Relaxed structures from a DFT study of Sb at the Σ9 (221)[1-10] symmetric tilt grain boundary in fcc Cu

They can include metastable forms and reference structures, such as a clean host or a free molecule. Learned potentials proposed many of the starting structures, and made any amorphous part.

A periodic cell (Cu159Sb), relaxed in r2SCAN with the first 24 atoms held:
160
Lattice="5.0567 7.5851 0 -5.0567 7.5851 0 0 0 24.3459" pbc="T T T"
Cu 0 0.867 0.545
Cu -2.528 8.452 0.545
Cu 0 8.452 0.545
Cu 2.528 8.452 0.545
Cu -1.264 2.915 1.049
Cu 1.264 2.915 1.049
Cu -1.264 10.5 1.049
Cu 1.264 10.5 1.049
Cu -2.529 5.087 1.557
Cu 0 5.087 1.557
Cu 2.529 5.087 1.557
Cu 0 12.672 1.557
Cu -3.793 8.88 22.789
Cu -1.264 8.88 22.789
Cu 1.264 8.88 22.789
Cu 3.793 8.88 22.789
Cu -2.529 6.708 23.297
Cu 0 6.707 23.297
Cu 2.529 6.708 23.297
Cu 0 14.293 23.297
Cu -1.264 4.66 23.801
Cu 1.264 4.66 23.801
Cu -1.264 12.245 23.801
Cu 1.264 12.245 23.801
Cu -3.789 7.135 2.204
Cu -1.261 7.133 2.205
Cu 1.266 7.136 2.205
Cu 3.796 7.138 2.204
Cu -2.521 9.248 2.846
Cu 0.006 9.248 2.846
Cu 0.009 1.667 2.852
Cu 2.534 9.251 2.853
Cu -1.257 3.797 3.38
Cu 1.273 3.798 3.375
Cu -1.257 11.381 3.372
Cu 1.271 11.382 3.374
Cu -2.52 5.886 3.975
Cu 0.009 5.886 3.976
Cu 2.538 5.891 3.969
Cu 0.009 13.475 3.968
Cu -3.779 7.975 4.602
Cu -1.252 7.973 4.599
Cu 1.275 7.975 4.602
Cu 3.805 7.981 4.603
Cu 0.015 2.518 5.18
Cu -2.515 10.093 5.166
Cu 0.014 10.093 5.165
Cu 2.541 10.103 5.18
Cu -1.248 12.203 5.734
Cu -1.249 4.624 5.765
Cu 1.28 4.622 5.751
Cu 1.281 12.206 5.75
Cu -2.507 6.709 6.38
Cu 0.016 6.708 6.38
Cu 2.542 6.712 6.368
Cu 0.022 14.296 6.367
Cu -3.771 8.812 6.958
Cu -1.245 8.803 6.953
Cu 1.282 8.811 6.958
Cu 3.812 8.817 6.963
Cu 0.018 3.354 7.538
Cu -2.51 10.924 7.503
Cu 0.021 10.922 7.502
Cu 2.55 10.938 7.537
Cu 1.271 5.449 8.149
Cu -1.241 13.016 8.09
Cu 1.304 13.032 8.146
Cu -1.242 5.453 8.171
Cu -5.014 7.554 8.749
Cu 2.537 7.555 8.749
Cu -2.498 7.537 8.774
Cu 0.019 7.538 8.774
Cu -1.237 2.088 9.309
Cu 1.286 2.076 9.295
Cu -1.238 9.655 9.285
Cu 1.296 9.661 9.295
Cu 2.514 4.124 9.86
Cu -2.487 4.2 9.928
Cu 0.017 4.203 9.93
Cu 0.072 11.708 9.858
Cu -3.682 6.263 10.633
Cu -1.235 6.265 10.632
Cu 1.213 6.266 10.634
Sb 3.822 6.161 10.721
Cu -2.483 8.465 11.121
Cu 0.022 8.466 11.12
Cu 0.072 0.911 11.154
Cu 2.525 8.498 11.152
Cu -1.232 2.936 11.633
Cu 1.299 2.943 11.634
Cu -1.233 10.521 11.631
Cu 1.291 10.527 11.635
Cu -2.484 6.747 12.752
Cu 0.002 6.75 12.753
Cu 2.484 6.774 12.826
Cu 0.093 14.356 12.828
Cu -1.239 4.675 13.236
Cu 1.27 4.673 13.257
Cu -1.239 12.264 13.293
Cu 1.307 12.255 13.261
Cu 0.027 2.481 13.73
Cu -2.499 10.1 13.744
Cu 0.024 10.099 13.746
Cu 2.555 10.066 13.731
Cu -1.241 8.052 14.436
Cu 3.817 8.04 14.459
Cu -3.748 8.055 14.452
Cu 1.268 8.054 14.455
Cu -2.504 5.919 15.056
Cu 0.017 5.919 15.056
Cu 2.543 5.915 15.087
Cu 0.027 13.499 15.088
Cu -1.245 3.773 15.563
Cu 1.28 3.773 15.577
Cu -1.244 11.363 15.596
Cu 1.288 11.357 15.58
Cu 0.021 1.696 16.198
Cu -2.506 9.284 16.202
Cu 0.017 9.283 16.203
Cu 2.547 9.28 16.199
Cu -3.773 7.184 16.828
Cu -1.248 7.183 16.818
Cu 1.277 7.183 16.829
Cu 3.809 7.183 16.835
Cu -2.512 5.05 17.379
Cu 0.014 5.05 17.377
Cu 2.542 5.049 17.394
Cu 0.017 12.633 17.395
Cu -1.25 2.948 17.967
Cu 1.278 2.947 17.973
Cu -1.249 10.531 17.979
Cu 1.279 10.532 17.974
Cu 0.013 0.859 18.597
Cu -2.514 8.442 18.596
Cu 0.011 8.442 18.596
Cu 2.54 8.444 18.597
Cu -3.781 6.331 19.173
Cu -1.253 6.33 19.167
Cu 1.274 6.331 19.173
Cu 3.803 6.331 19.176
Cu -2.518 4.204 19.74
Cu 0.01 4.205 19.739
Cu 2.538 4.204 19.746
Cu 0.011 11.789 19.746
Cu -1.257 2.114 20.371
Cu 1.272 2.114 20.373
Cu -1.257 9.697 20.375
Cu 1.271 9.698 20.373
Cu 0.006 0.019 20.971
Cu -2.522 7.604 20.971
Cu 0.005 7.603 20.971
Cu 2.534 7.605 20.971
Cu -1.259 5.468 21.494
Cu 1.269 5.468 21.495
Cu -1.259 13.054 21.497
Cu 1.27 13.053 21.496
Cu 0.002 3.35 22.138
Cu -2.526 10.934 22.142
Cu 0.003 10.934 22.141
Cu 2.531 10.935 22.138

A periodic cell (Cu159Sb), relaxed in r2SCAN with the first 24 atoms held:
160
Lattice="5.0567 7.5851 0 -5.0567 7.5851 0 0 0 24.3459" pbc="T T T"
Cu 0 0.867 0.545
Cu -2.528 8.452 0.545
Cu 0 8.452 0.545
Cu 2.528 8.452 0.545
Cu -1.264 2.915 1.049
Cu 1.264 2.915 1.049
Cu -1.264 10.5 1.049
Cu 1.264 10.5 1.049
Cu -2.529 5.087 1.557
Cu 0 5.087 1.557
Cu 2.529 5.087 1.557
Cu 0 12.672 1.557
Cu -3.793 8.88 22.789
Cu -1.264 8.88 22.789
Cu 1.264 8.88 22.789
Cu 3.793 8.88 22.789
Cu -2.529 6.708 23.297
Cu 0 6.707 23.297
Cu 2.529 6.708 23.297
Cu 0 14.293 23.297
Cu -1.264 4.66 23.801
Cu 1.264 4.66 23.801
Cu -1.264 12.245 23.801
Cu 1.264 12.245 23.801
Cu -3.789 7.136 2.202
Cu -1.261 7.136 2.201
Cu 1.267 7.136 2.203
Cu 3.796 7.135 2.204
Cu 0.009 9.249 2.843
Cu 2.538 9.249 2.85
Cu -2.52 9.25 2.844
Cu 0.008 1.664 2.851
Cu -1.256 3.794 3.374
Cu 1.271 3.797 3.372
Cu -1.256 11.384 3.37
Cu 1.274 11.381 3.371
Cu -2.518 5.886 3.965
Cu 0.008 5.886 3.966
Cu 2.536 5.89 3.97
Cu 0.012 13.476 3.97
Cu -3.777 7.976 4.598
Cu -1.251 7.973 4.591
Cu 1.275 7.976 4.598
Cu 3.806 7.976 4.604
Cu 0.015 2.511 5.177
Cu -2.514 10.099 5.16
Cu 0.015 10.099 5.158
Cu 2.543 10.097 5.176
Cu -1.248 4.618 5.748
Cu 1.278 4.622 5.743
Cu -1.248 12.212 5.74
Cu 1.283 12.207 5.742
Cu -2.508 6.701 6.359
Cu 0.018 6.702 6.359
Cu 2.544 6.711 6.37
Cu 0.023 14.296 6.37
Cu -1.243 8.804 6.927
Cu -3.771 8.808 6.957
Cu 1.285 8.808 6.955
Cu 3.814 8.808 6.97
Cu 0.019 3.353 7.525
Cu -2.512 10.937 7.498
Cu 0.026 10.936 7.496
Cu 2.553 10.939 7.526
Cu -1.24 5.44 8.146
Cu 1.279 5.449 8.137
Cu -1.239 13.038 8.131
Cu 1.298 13.034 8.135
Cu -2.502 7.517 8.737
Cu 0.026 7.516 8.737
Cu 2.554 7.519 8.769
Cu 0.028 15.104 8.77
Cu -1.235 9.639 9.207
Cu -1.235 2.085 9.295
Cu 1.273 2.079 9.278
Cu 1.314 9.662 9.275
Cu 2.521 4.225 9.85
Cu 0.07 11.809 9.849
Cu -2.486 4.203 9.921
Cu 0.018 4.204 9.92
Cu -3.756 6.241 10.611
Cu -1.233 6.244 10.604
Cu 1.29 6.243 10.611
Cu 3.824 6.243 10.609
Cu -2.531 8.376 11.046
Cu 0.079 8.376 11.047
Cu 0.023 0.824 11.088
Cu 2.585 8.407 11.088
Cu -1.229 2.888 11.629
Cu 1.208 2.892 11.635
Cu 1.39 10.474 11.634
Sb -1.229 10.528 11.67
Cu -2.505 6.709 12.727
Cu 0.01 6.71 12.728
Cu 2.534 6.722 12.73
Cu 0.027 14.308 12.73
Cu -1.247 4.653 13.221
Cu 1.265 4.669 13.255
Cu 1.299 12.251 13.253
Cu -1.246 12.323 13.398
Cu 0.008 2.496 13.771
Cu 2.569 10.079 13.771
Cu -2.55 10.111 13.869
Cu 0.07 10.109 13.872
Cu -3.769 8.025 14.415
Cu -1.246 8.027 14.428
Cu 1.278 8.022 14.418
Cu 3.812 8.013 14.416
Cu -2.501 5.917 15.052
Cu 0.006 5.917 15.053
Cu 2.524 5.929 15.087
Cu 0.04 13.514 15.086
Cu -1.247 3.785 15.588
Cu 1.27 3.794 15.611
Cu 1.294 11.38 15.611
Cu -1.247 11.376 15.664
Cu 0.015 1.683 16.181
Cu -2.511 9.268 16.211
Cu 0.014 9.268 16.212
Cu 2.544 9.268 16.182
Cu -3.773 7.183 16.825
Cu -1.251 7.177 16.826
Cu 1.272 7.182 16.826
Cu 3.806 7.184 16.828
Cu -2.513 5.059 17.393
Cu 0.012 5.058 17.393
Cu 2.538 5.06 17.413
Cu 0.018 12.646 17.413
Cu -1.252 2.942 17.962
Cu 1.275 2.943 17.975
Cu -1.252 10.528 18.001
Cu 1.278 10.529 17.975
Cu 0.012 0.859 18.592
Cu -2.518 8.44 18.6
Cu 0.009 8.44 18.6
Cu 2.536 8.443 18.593
Cu -3.782 6.336 19.181
Cu -1.254 6.331 19.179
Cu 1.273 6.335 19.181
Cu 3.802 6.337 19.181
Cu -2.519 4.202 19.742
Cu 0.008 4.202 19.742
Cu 2.535 4.204 19.753
Cu 0.01 11.789 19.753
Cu -1.258 2.112 20.368
Cu 1.27 2.113 20.375
Cu -1.259 9.696 20.382
Cu 1.269 9.697 20.375
Cu 0.006 0.021 20.973
Cu -2.522 7.604 20.974
Cu 0.006 7.603 20.974
Cu 2.534 7.606 20.974
Cu -1.26 5.466 21.497
Cu 1.267 5.468 21.498
Cu -1.26 13.054 21.498
Cu 1.27 13.053 21.498
Cu 0.001 3.348 22.141
Cu -2.527 10.935 22.144
Cu 0.002 10.935 22.144
Cu 2.531 10.934 22.14

A periodic cell (Cu159Sb), relaxed in r2SCAN with the first 24 atoms held:
160
Lattice="5.0567 7.5851 0 -5.0567 7.5851 0 0 0 24.3459" pbc="T T T"
Cu 0 0.867 0.545
Cu -2.528 8.452 0.545
Cu 0 8.452 0.545
Cu 2.528 8.452 0.545
Cu -1.264 2.915 1.049
Cu 1.264 2.915 1.049
Cu -1.264 10.5 1.049
Cu 1.264 10.5 1.049
Cu -2.529 5.087 1.557
Cu 0 5.087 1.557
Cu 2.529 5.087 1.557
Cu 0 12.672 1.557
Cu -3.793 8.88 22.789
Cu -1.264 8.88 22.789
Cu 1.264 8.88 22.789
Cu 3.793 8.88 22.789
Cu -2.529 6.708 23.297
Cu 0 6.707 23.297
Cu 2.529 6.708 23.297
Cu 0 14.293 23.297
Cu -1.264 4.66 23.801
Cu 1.264 4.66 23.801
Cu -1.264 12.245 23.801
Cu 1.264 12.245 23.801
Cu -3.789 7.142 2.207
Cu -1.261 7.142 2.207
Cu 1.268 7.14 2.207
Cu 3.796 7.14 2.207
Cu 0.009 9.258 2.85
Cu 0.005 1.673 2.85
Cu -2.521 9.26 2.851
Cu 2.536 9.257 2.851
Cu -1.258 3.808 3.375
Cu 1.27 3.809 3.378
Cu -1.256 11.393 3.378
Cu 1.272 11.393 3.375
Cu -2.52 5.902 3.972
Cu 0.008 5.902 3.973
Cu 2.537 5.902 3.975
Cu 0.009 13.488 3.974
Cu -3.781 7.996 4.604
Cu -1.252 7.995 4.603
Cu 1.277 7.991 4.606
Cu 3.804 7.992 4.607
Cu 0.012 2.533 5.176
Cu -2.515 10.119 5.179
Cu 0.014 10.118 5.175
Cu 2.541 10.117 5.175
Cu -1.249 4.645 5.748
Cu 1.278 12.229 5.748
Cu 1.28 4.645 5.753
Cu -1.25 12.231 5.754
Cu -2.51 6.736 6.365
Cu 0.018 6.734 6.373
Cu 2.546 6.734 6.381
Cu 0.017 14.32 6.375
Cu -3.779 8.836 6.966
Cu -1.241 8.835 6.965
Cu 1.285 8.835 6.967
Cu 3.809 8.836 6.968
Cu 0.016 3.383 7.518
Cu -2.509 10.961 7.53
Cu 0.022 10.968 7.518
Cu 2.547 10.969 7.517
Cu -1.245 5.488 8.139
Cu 1.287 5.48 8.148
Cu -1.243 13.066 8.149
Cu 1.29 13.074 8.139
Cu -2.505 7.564 8.753
Cu 0.039 7.556 8.775
Cu 2.552 7.558 8.783
Cu 0.009 15.143 8.777
Cu -1.252 2.12 9.288
Cu 1.259 2.131 9.286
Cu -1.206 9.714 9.285
Cu 1.303 9.704 9.289
Cu -2.5 4.24 9.892
Cu 0.013 4.244 9.882
Cu 2.557 4.25 9.901
Cu 0.044 11.829 9.881
Cu -3.79 6.236 10.603
Cu -1.21 6.234 10.601
Cu 1.299 6.264 10.615
Cu 3.816 6.266 10.615
Cu -0.056 0.888 11.135
Cu 0.128 8.47 11.138
Cu 2.564 8.464 11.12
Sb -2.493 8.51 11.333
Cu -1.26 2.969 11.604
Cu 1.213 3.083 11.627
Cu 1.325 10.552 11.603
Cu -1.147 10.67 11.625
Cu 0.026 6.675 12.728
Cu 2.545 6.722 12.722
Cu 0.009 14.264 12.727
Cu -2.51 6.53 12.782
Cu -1.209 4.6 13.295
Cu 1.302 4.683 13.311
Cu 1.244 12.185 13.29
Cu -1.267 12.269 13.309
Cu 0.02 2.467 13.745
Cu 0.026 10.05 13.744
Cu 2.551 10.037 13.728
Cu -2.505 10.091 13.755
Cu -3.767 7.988 14.419
Cu -1.253 7.986 14.42
Cu 1.274 7.999 14.408
Cu 3.819 8 14.408
Cu -2.512 5.86 15.089
Cu 0.007 5.897 15.072
Cu 2.545 5.916 15.08
Cu 0.026 13.483 15.07
Cu -1.25 3.733 15.602
Cu 1.277 3.752 15.591
Cu -1.243 11.338 15.59
Cu 1.283 11.319 15.599
Cu 0.019 1.654 16.178
Cu -2.514 9.249 16.177
Cu 0.01 9.239 16.178
Cu 2.543 9.233 16.177
Cu -3.775 7.158 16.826
Cu -1.257 7.158 16.826
Cu 1.273 7.16 16.825
Cu 3.809 7.16 16.825
Cu -2.516 5.024 17.402
Cu 0.011 5.029 17.389
Cu 2.541 5.029 17.389
Cu 0.015 12.614 17.387
Cu -1.252 2.913 17.966
Cu 1.275 2.921 17.965
Cu -1.252 10.506 17.965
Cu 1.275 10.499 17.965
Cu 0.012 0.838 18.592
Cu -2.519 8.427 18.592
Cu 0.007 8.422 18.592
Cu 2.538 8.421 18.592
Cu -3.784 6.316 19.176
Cu -1.254 6.315 19.175
Cu 1.274 6.314 19.172
Cu 3.803 6.314 19.172
Cu -2.52 4.184 19.742
Cu 0.007 4.187 19.739
Cu 2.537 4.187 19.74
Cu 0.009 11.773 19.739
Cu -1.258 2.099 20.37
Cu 1.27 2.102 20.37
Cu -1.258 9.686 20.371
Cu 1.27 9.684 20.37
Cu 0.005 0.01 20.971
Cu -2.523 7.596 20.97
Cu 0.006 7.595 20.971
Cu 2.534 7.594 20.971
Cu -1.26 5.46 21.495
Cu 1.268 5.459 21.495
Cu -1.259 13.045 21.494
Cu 1.268 13.045 21.495
Cu 0.001 3.345 22.138
Cu -2.526 10.931 22.139
Cu 0.003 10.93 22.139
Cu 2.531 10.929 22.14

A periodic cell (Cu159Sb), relaxed in r2SCAN with the first 24 atoms held:
160
Lattice="5.0567 7.5851 0 -5.0567 7.5851 0 0 0 24.3459" pbc="T T T"
Cu 0 0.867 0.545
Cu -2.528 8.452 0.545
Cu 0 8.452 0.545
Cu 2.528 8.452 0.545
Cu -1.264 2.915 1.049
Cu 1.264 2.915 1.049
Cu -1.264 10.5 1.049
Cu 1.264 10.5 1.049
Cu -2.529 5.087 1.557
Cu 0 5.087 1.557
Cu 2.529 5.087 1.557
Cu 0 12.672 1.557
Cu -3.793 8.88 22.789
Cu -1.264 8.88 22.789
Cu 1.264 8.88 22.789
Cu 3.793 8.88 22.789
Cu -2.529 6.708 23.297
Cu 0 6.707 23.297
Cu 2.529 6.708 23.297
Cu 0 14.293 23.297
Cu -1.264 4.66 23.801
Cu 1.264 4.66 23.801
Cu -1.264 12.245 23.801
Cu 1.264 12.245 23.801
Cu -3.788 7.138 2.207
Cu -1.261 7.138 2.208
Cu 1.267 7.14 2.209
Cu 3.797 7.14 2.209
Cu -2.521 9.255 2.849
Cu 0.009 1.671 2.852
Cu 0.006 9.256 2.851
Cu 2.536 9.257 2.854
Cu -1.255 3.804 3.381
Cu 1.274 3.806 3.375
Cu -1.256 11.39 3.373
Cu 1.273 11.388 3.381
Cu -2.519 5.894 3.979
Cu 0.008 5.895 3.977
Cu 2.539 5.899 3.974
Cu 0.012 13.48 3.975
Cu -3.776 7.985 4.603
Cu -1.252 7.985 4.603
Cu 1.277 7.989 4.605
Cu 3.809 7.99 4.606
Cu 0.018 2.528 5.178
Cu -2.511 10.111 5.17
Cu 0.015 10.112 5.177
Cu 2.545 10.114 5.188
Cu -1.249 4.634 5.768
Cu 1.278 4.635 5.751
Cu -1.243 12.218 5.751
Cu 1.284 12.219 5.768
Cu -2.509 6.719 6.381
Cu 0.011 6.729 6.37
Cu 2.549 6.728 6.37
Cu 0.03 14.314 6.369
Cu -3.767 8.831 6.957
Cu -1.244 8.831 6.957
Cu 1.285 8.831 6.968
Cu 3.817 8.832 6.968
Cu 0.009 3.364 7.54
Cu -2.506 10.945 7.514
Cu 0.038 10.946 7.539
Cu 2.552 10.952 7.556
Cu 1.255 5.492 8.116
Cu -1.202 13.075 8.115
Cu -1.248 5.462 8.174
Cu 1.3 13.046 8.174
Cu -5.017 7.558 8.756
Cu -2.5 7.552 8.763
Cu 0.018 7.56 8.758
Cu 2.558 7.577 8.758
Cu -1.239 2.098 9.32
Cu 1.265 2.054 9.304
Cu -1.207 9.638 9.304
Cu 1.3 9.681 9.321
Cu -2.495 4.213 9.971
Cu -0.038 4.22 9.976
Cu 0.105 11.802 9.978
Sb 2.561 4.258 10.07
Cu -3.743 6.283 10.611
Cu -1.246 6.287 10.612
Cu 1.249 6.381 10.609
Cu 3.877 6.38 10.606
Cu 0.033 0.843 11.125
Cu -2.49 8.415 11.121
Cu 0.046 8.43 11.128
Cu 2.568 8.449 11.137
Cu 1.247 2.813 11.732
Cu -1.239 2.884 11.662
Cu -1.173 10.401 11.73
Cu 1.316 10.47 11.663
Cu -2.504 6.691 12.735
Cu 0.019 6.691 12.737
Cu 2.554 6.698 12.733
Cu 0.032 14.274 12.736
Cu -1.24 4.646 13.241
Cu 1.289 12.23 13.241
Cu 1.284 4.641 13.28
Cu -1.233 12.225 13.282
Cu 0.01 2.484 13.797
Cu -2.498 10.074 13.802
Cu 0.048 10.067 13.797
Cu 2.558 10.064 13.769
Cu -3.767 8.013 14.408
Cu -1.24 8.011 14.411
Cu 1.289 8.002 14.412
Cu 3.819 8.003 14.41
Cu -2.506 5.896 15.049
Cu 0.018 5.896 15.057
Cu 2.551 5.896 15.056
Cu 0.027 13.482 15.056
Cu -1.246 3.767 15.591
Cu 1.284 3.763 15.605
Cu -1.239 11.348 15.606
Cu 1.29 11.352 15.591
Cu 0.02 1.665 16.19
Cu -2.507 9.25 16.197
Cu 0.023 9.249 16.191
Cu 2.55 9.251 16.18
Cu -3.775 7.163 16.811
Cu -1.247 7.162 16.812
Cu 1.283 7.162 16.814
Cu 3.81 7.162 16.814
Cu -2.511 5.041 17.387
Cu 0.016 5.04 17.388
Cu 2.545 5.039 17.39
Cu 0.019 12.625 17.389
Cu -1.249 2.929 17.965
Cu 1.279 2.929 17.972
Cu -1.247 10.514 17.973
Cu 1.282 10.514 17.966
Cu 0.013 0.842 18.588
Cu -2.515 8.425 18.591
Cu 0.013 8.427 18.588
Cu 2.542 8.429 18.587
Cu -3.78 6.322 19.17
Cu -1.251 6.322 19.17
Cu 1.277 6.322 19.17
Cu 3.805 6.322 19.17
Cu -2.517 4.194 19.739
Cu 0.01 4.194 19.74
Cu 2.54 4.195 19.742
Cu 0.012 11.779 19.74
Cu -1.256 2.104 20.367
Cu 1.271 2.104 20.369
Cu -1.256 9.688 20.37
Cu 1.272 9.688 20.368
Cu 0.007 0.013 20.969
Cu -2.521 7.598 20.97
Cu 0.007 7.598 20.969
Cu 2.535 7.599 20.969
Cu -1.259 5.464 21.494
Cu 1.27 5.464 21.494
Cu -1.258 13.048 21.494
Cu 1.27 13.049 21.494
Cu 0.002 3.347 22.138
Cu -2.526 10.932 22.137
Cu 0.003 10.932 22.137
Cu 2.531 10.931 22.137

A periodic cell (Cu159Sb), relaxed in r2SCAN with the first 24 atoms held:
160
Lattice="5.0567 7.5851 0 -5.0567 7.5851 0 0 0 24.3459" pbc="T T T"
Cu 0 0.867 0.545
Cu -2.528 8.452 0.545
Cu 0 8.452 0.545
Cu 2.528 8.452 0.545
Cu -1.264 2.915 1.049
Cu 1.264 2.915 1.049
Cu -1.264 10.5 1.049
Cu 1.264 10.5 1.049
Cu -2.529 5.087 1.557
Cu 0 5.087 1.557
Cu 2.529 5.087 1.557
Cu 0 12.672 1.557
Cu -3.793 8.88 22.789
Cu -1.264 8.88 22.789
Cu 1.264 8.88 22.789
Cu 3.793 8.88 22.789
Cu -2.529 6.708 23.297
Cu 0 6.707 23.297
Cu 2.529 6.708 23.297
Cu 0 14.293 23.297
Cu -1.264 4.66 23.801
Cu 1.264 4.66 23.801
Cu -1.264 12.245 23.801
Cu 1.264 12.245 23.801
Cu -3.788 7.135 2.211
Cu -1.261 7.135 2.212
Cu 1.268 7.139 2.208
Cu 3.796 7.138 2.205
Cu 0.01 1.665 2.851
Cu -2.521 9.249 2.851
Cu 0.006 9.25 2.852
Cu 2.536 9.255 2.852
Cu -1.256 3.802 3.38
Cu 1.272 3.797 3.374
Cu -1.256 11.381 3.374
Cu 1.272 11.386 3.38
Cu -2.519 5.891 3.987
Cu 0.01 5.89 3.977
Cu 2.539 5.885 3.963
Cu 0.009 13.475 3.976
Cu -3.778 7.978 4.613
Cu -1.254 7.978 4.614
Cu 1.273 7.981 4.605
Cu 3.809 7.979 4.604
Cu 0.021 2.523 5.173
Cu -2.514 10.099 5.174
Cu 0.009 10.108 5.173
Cu 2.544 10.107 5.182
Cu 1.279 4.621 5.749
Cu -1.245 12.205 5.748
Cu -1.248 4.628 5.767
Cu 1.282 12.212 5.766
Cu 2.548 6.694 6.334
Cu -2.509 6.712 6.4
Cu 0.003 6.711 6.384
Cu 0.036 14.293 6.382
Cu 1.253 8.849 6.945
Cu 3.848 8.847 6.944
Cu -3.762 8.818 6.973
Cu -1.253 8.821 6.973
Cu 0.022 3.357 7.536
Cu -2.507 10.94 7.526
Cu 0.022 10.943 7.535
Cu 2.551 10.957 7.548
Cu -1.201 12.984 8.149
Cu -1.25 5.45 8.185
Cu 1.25 5.401 8.15
Cu 1.3 13.033 8.184
Cu -4.951 7.536 8.815
Cu -2.502 7.54 8.801
Cu -0.054 7.541 8.815
Sb 2.554 7.532 8.893
Cu 1.3 2.104 9.311
Cu -1.244 9.692 9.311
Cu -1.201 2.159 9.354
Cu 1.258 9.747 9.354
Cu 0.028 4.223 9.947
Cu 2.559 4.198 9.933
Cu 0.035 11.808 9.949
Cu -2.496 4.234 9.966
Cu -3.755 6.264 10.666
Cu -1.239 6.266 10.666
Cu 1.262 6.175 10.78
Cu 3.854 6.177 10.777
Cu -2.488 8.46 11.124
Cu 0.052 0.884 11.169
Cu 0.028 8.47 11.172
Cu 2.57 8.522 11.37
Cu 1.307 2.936 11.63
Cu -1.233 10.522 11.632
Cu -1.208 2.979 11.658
Cu 1.284 10.563 11.659
Cu 0.002 6.745 12.78
Cu 2.549 6.691 12.811
Cu -2.508 6.751 12.756
Cu 0.037 14.33 12.78
Cu 1.268 4.671 13.235
Cu -1.229 12.255 13.238
Cu -1.253 4.696 13.266
Cu 1.292 12.28 13.267
Cu 0.028 2.503 13.748
Cu -2.502 10.088 13.742
Cu 0.025 10.088 13.749
Cu 2.555 10.088 13.739
Cu -3.769 8.045 14.435
Cu -1.246 8.045 14.436
Cu 1.287 8.043 14.425
Cu 3.812 8.042 14.425
Cu -2.51 5.926 15.067
Cu 0.022 5.917 15.07
Cu 2.547 5.899 15.083
Cu 0.014 13.501 15.07
Cu -1.248 3.778 15.579
Cu 1.282 3.775 15.574
Cu -1.245 11.359 15.575
Cu 1.284 11.363 15.579
Cu 0.015 1.691 16.189
Cu -2.511 9.278 16.193
Cu 0.02 9.277 16.189
Cu 2.546 9.277 16.187
Cu -3.779 7.184 16.822
Cu -1.249 7.184 16.823
Cu 1.28 7.184 16.82
Cu 3.805 7.183 16.82
Cu 2.542 5.046 17.394
Cu -2.514 5.052 17.384
Cu 0.014 5.05 17.385
Cu 0.013 12.634 17.386
Cu -1.252 2.945 17.966
Cu 1.276 2.944 17.966
Cu -1.25 10.529 17.966
Cu 1.278 10.53 17.966
Cu 0.01 0.858 18.592
Cu -2.518 8.443 18.593
Cu 0.011 8.443 18.591
Cu 2.539 8.444 18.592
Cu -3.783 6.331 19.17
Cu -1.254 6.332 19.17
Cu 1.274 6.333 19.169
Cu 3.803 6.332 19.17
Cu -2.519 4.204 19.739
Cu 0.009 4.204 19.74
Cu 2.538 4.201 19.743
Cu 0.01 11.788 19.74
Cu -1.258 2.113 20.37
Cu 1.27 2.112 20.37
Cu -1.258 9.697 20.369
Cu 1.27 9.698 20.369
Cu 0.006 0.019 20.97
Cu -2.523 7.604 20.97
Cu 0.005 7.605 20.97
Cu 2.534 7.605 20.969
Cu -1.26 5.468 21.494
Cu 1.269 5.469 21.494
Cu -1.259 13.053 21.494
Cu 1.269 13.053 21.494
Cu 0.002 3.349 22.139
Cu -2.526 10.934 22.14
Cu 0.002 10.934 22.138
Cu 2.53 10.935 22.137
